Relaxed structures: Im-3m Na(100) on Pm-3m ZrRh3(100)

8 cells of Na(100) on 9 of ZrRh3(100), with [011] along [010]; the film is strained by −0.6% and −0.6% in the plane and +1.3% along its normal. The learned potential PET-MAD placed the film on the substrate, for up to three pairs of terminations. DFT then relaxed up to 6 Å on each side of the interface, with the rest of the substrate held and the rest of the film rigid, and the same atoms of each slab alone.

The strained slab of Im-3m Na(100) alone (Na48), relaxed in r2SCAN+rVV10:
48
Lattice="11.7658 0 0 0 11.7658 0 0 0 24" pbc="T T F"
Na 10.799 7.837 6.448
Na 4.915 1.949 6.459
Na 10.792 1.953 6.454
Na 1.974 4.891 6.451
Na 7.847 4.893 6.454
Na 4.904 7.84 6.455
Na 1.968 10.782 6.459
Na 7.854 10.778 6.454
Na 1.967 1.959 8.672
Na 7.852 1.952 8.676
Na 4.91 4.896 8.672
Na 10.794 4.898 8.669
Na 1.961 7.835 8.674
Na 7.854 7.838 8.668
Na 4.911 10.776 8.673
Na 10.791 10.776 8.672
Na 4.907 1.954 10.848
Na 10.793 1.954 10.847
Na 1.968 4.895 10.85
Na 7.851 4.896 10.847
Na 4.909 7.837 10.845
Na 1.967 10.78 10.846
Na 7.85 10.778 10.849
Na 10.787 7.837 10.852
Na 1.967 1.956 13.072
Na 7.85 1.956 13.072
Na 4.908 4.897 13.072
Na 10.791 4.897 13.072
Na 1.967 7.839 13.072
Na 7.85 7.839 13.072
Na 4.908 10.78 13.072
Na 10.791 10.78 13.072
Na 4.9 1.946 15.176
Na 10.783 1.946 15.176
Na 1.959 4.887 15.176
Na 7.841 4.887 15.176
Na 4.9 7.828 15.176
Na 10.783 7.828 15.176
Na 1.959 10.77 15.176
Na 7.841 10.77 15.176
Na 1.96 1.949 17.31
Na 7.843 1.949 17.31
Na 4.901 4.89 17.31
Na 10.784 4.89 17.31
Na 1.96 7.831 17.31
Na 7.843 7.831 17.31
Na 4.901 10.773 17.31
Na 10.784 10.773 17.31

The interface (Na48Rh81Zr27), relaxed in r2SCAN+rVV10:
156
Lattice="11.7658 0 0 0 11.7658 0 0 0 35.84" pbc="T T F"
Rh 0.002 1.96 6.85
Rh 3.924 1.96 6.85
Rh 7.846 1.96 6.85
Rh 1.963 3.916 6.85
Rh 5.885 3.916 6.85
Rh 9.807 3.916 6.85
Rh 0.002 5.882 6.85
Rh 3.924 5.882 6.85
Rh 7.846 5.882 6.85
Rh 1.963 7.838 6.85
Rh 5.885 7.838 6.85
Rh 9.807 7.838 6.85
Rh 0.002 9.804 6.85
Rh 3.924 9.804 6.85
Rh 7.846 9.804 6.85
Rh 1.963 11.76 6.85
Rh 5.885 11.76 6.85
Rh 9.807 11.76 6.85
Zr 0.001 0.001 8.697
Zr 3.923 0.001 8.697
Zr 7.845 0.001 8.697
Rh 1.961 1.96 8.671
Rh 5.883 1.96 8.671
Rh 9.805 1.96 8.671
Zr 0.001 3.923 8.697
Zr 3.923 3.923 8.697
Zr 7.845 3.923 8.697
Rh 1.961 5.882 8.671
Rh 5.883 5.882 8.671
Rh 9.805 5.882 8.671
Zr 0.001 7.845 8.697
Zr 3.923 7.845 8.697
Zr 7.845 7.845 8.697
Rh 1.961 9.803 8.671
Rh 5.883 9.803 8.671
Rh 9.805 9.803 8.671
Rh 0.001 1.96 10.641
Rh 3.922 1.96 10.641
Rh 7.844 1.96 10.641
Rh 1.961 3.919 10.642
Rh 5.883 3.919 10.642
Rh 9.805 3.919 10.642
Rh 0.001 5.882 10.641
Rh 3.922 5.882 10.641
Rh 7.844 5.882 10.641
Rh 1.961 7.841 10.642
Rh 5.883 7.841 10.642
Rh 9.805 7.841 10.642
Rh 0.001 9.803 10.641
Rh 3.922 9.803 10.641
Rh 7.844 9.803 10.641
Rh 1.961 11.763 10.642
Rh 5.883 11.763 10.642
Rh 9.805 11.763 10.642
Zr 0.002 -0.001 12.589
Zr 3.923 0 12.591
Rh 1.964 1.96 12.58
Rh 5.883 1.96 12.581
Rh 9.805 1.958 12.58
Zr 0 3.918 12.592
Zr 3.925 3.92 12.596
Zr 7.844 3.921 12.592
Rh 1.96 5.88 12.578
Rh 5.886 5.881 12.581
Rh 9.804 5.878 12.58
Zr 0 7.842 12.591
Zr 3.923 7.842 12.588
Zr 7.845 7.84 12.593
Rh 1.962 9.802 12.577
Rh 5.884 9.802 12.577
Rh 9.806 9.805 12.577
Zr 7.845 11.764 12.592
Rh 0.008 1.956 14.556
Rh 3.928 1.96 14.562
Rh 7.842 1.96 14.559
Rh 1.959 3.921 14.557
Rh 5.892 3.923 14.565
Rh 9.799 3.916 14.561
Rh 3.922 5.89 14.556
Rh 7.849 5.873 14.564
Rh 11.762 5.877 14.553
Rh 1.959 7.842 14.551
Rh 5.887 7.847 14.55
Rh 9.805 7.845 14.555
Rh 0.002 9.808 14.552
Rh 3.923 9.798 14.551
Rh 7.847 9.806 14.555
Rh 1.963 11.763 14.555
Rh 5.882 11.76 14.556
Rh 9.812 11.761 14.552
Zr 3.918 3.944 16.337
Zr 11.757 7.845 16.342
Zr 7.856 7.854 16.348
Zr 3.917 11.747 16.349
Zr 7.84 11.764 16.346
Zr 0.022 0.002 16.372
Zr 7.842 3.891 16.395
Zr 11.758 3.912 16.356
Zr 3.915 7.846 16.36
Rh 9.813 1.938 16.544
Rh 1.982 1.968 16.589
Rh 5.874 1.956 16.58
Rh 1.937 5.884 16.575
Rh 5.907 5.912 16.553
Rh 9.805 5.864 16.57
Rh 1.956 9.792 16.573
Rh 5.873 9.789 16.584
Rh 9.826 9.831 16.581
Na 9.66 0.238 19.146
Na 4.241 1.792 19.065
Na 1.912 3.949 19.055
Na 5.644 4.546 19.073
Na 10.043 3.269 19.23
Na 8.344 5.894 19.199
Na 11.378 6.245 19.188
Na 5.835 7.881 19.186
Na 0.275 9.58 19.159
Na 6.313 11.187 19.184
Na 8.958 9.031 19.324
Na 3.356 10.135 19.287
Na 2.674 6.914 19.372
Na 1.13 1.038 19.496
Na 7.216 2.142 20.955
Na 4.063 4.387 21.84
Na 4.088 0.951 22.405
Na 0.708 4.716 22.374
Na 10.284 7.766 22.459
Na 4.357 7.96 22.515
Na 1.247 10.4 22.521
Na 7.422 10.436 22.503
Na 10.4 1.549 22.556
Na 7.591 5.157 22.553
Na 1.401 1.734 25
Na 7.283 1.734 25
Na 4.342 4.676 25
Na 10.225 4.676 25
Na 1.401 7.617 25
Na 7.283 7.617 25
Na 4.342 10.559 25
Na 10.225 10.559 25
Na 4.333 1.724 27.104
Na 10.216 1.724 27.104
Na 1.392 4.665 27.104
Na 7.275 4.665 27.104
Na 4.333 7.607 27.104
Na 10.216 7.607 27.104
Na 1.392 10.548 27.104
Na 7.275 10.548 27.104
Na 1.393 1.727 29.237
Na 7.276 1.727 29.237
Na 4.335 4.668 29.237
Na 10.218 4.668 29.237
Na 1.393 7.61 29.237
Na 7.276 7.61 29.237
Na 4.335 10.551 29.237
Na 10.218 10.551 29.237
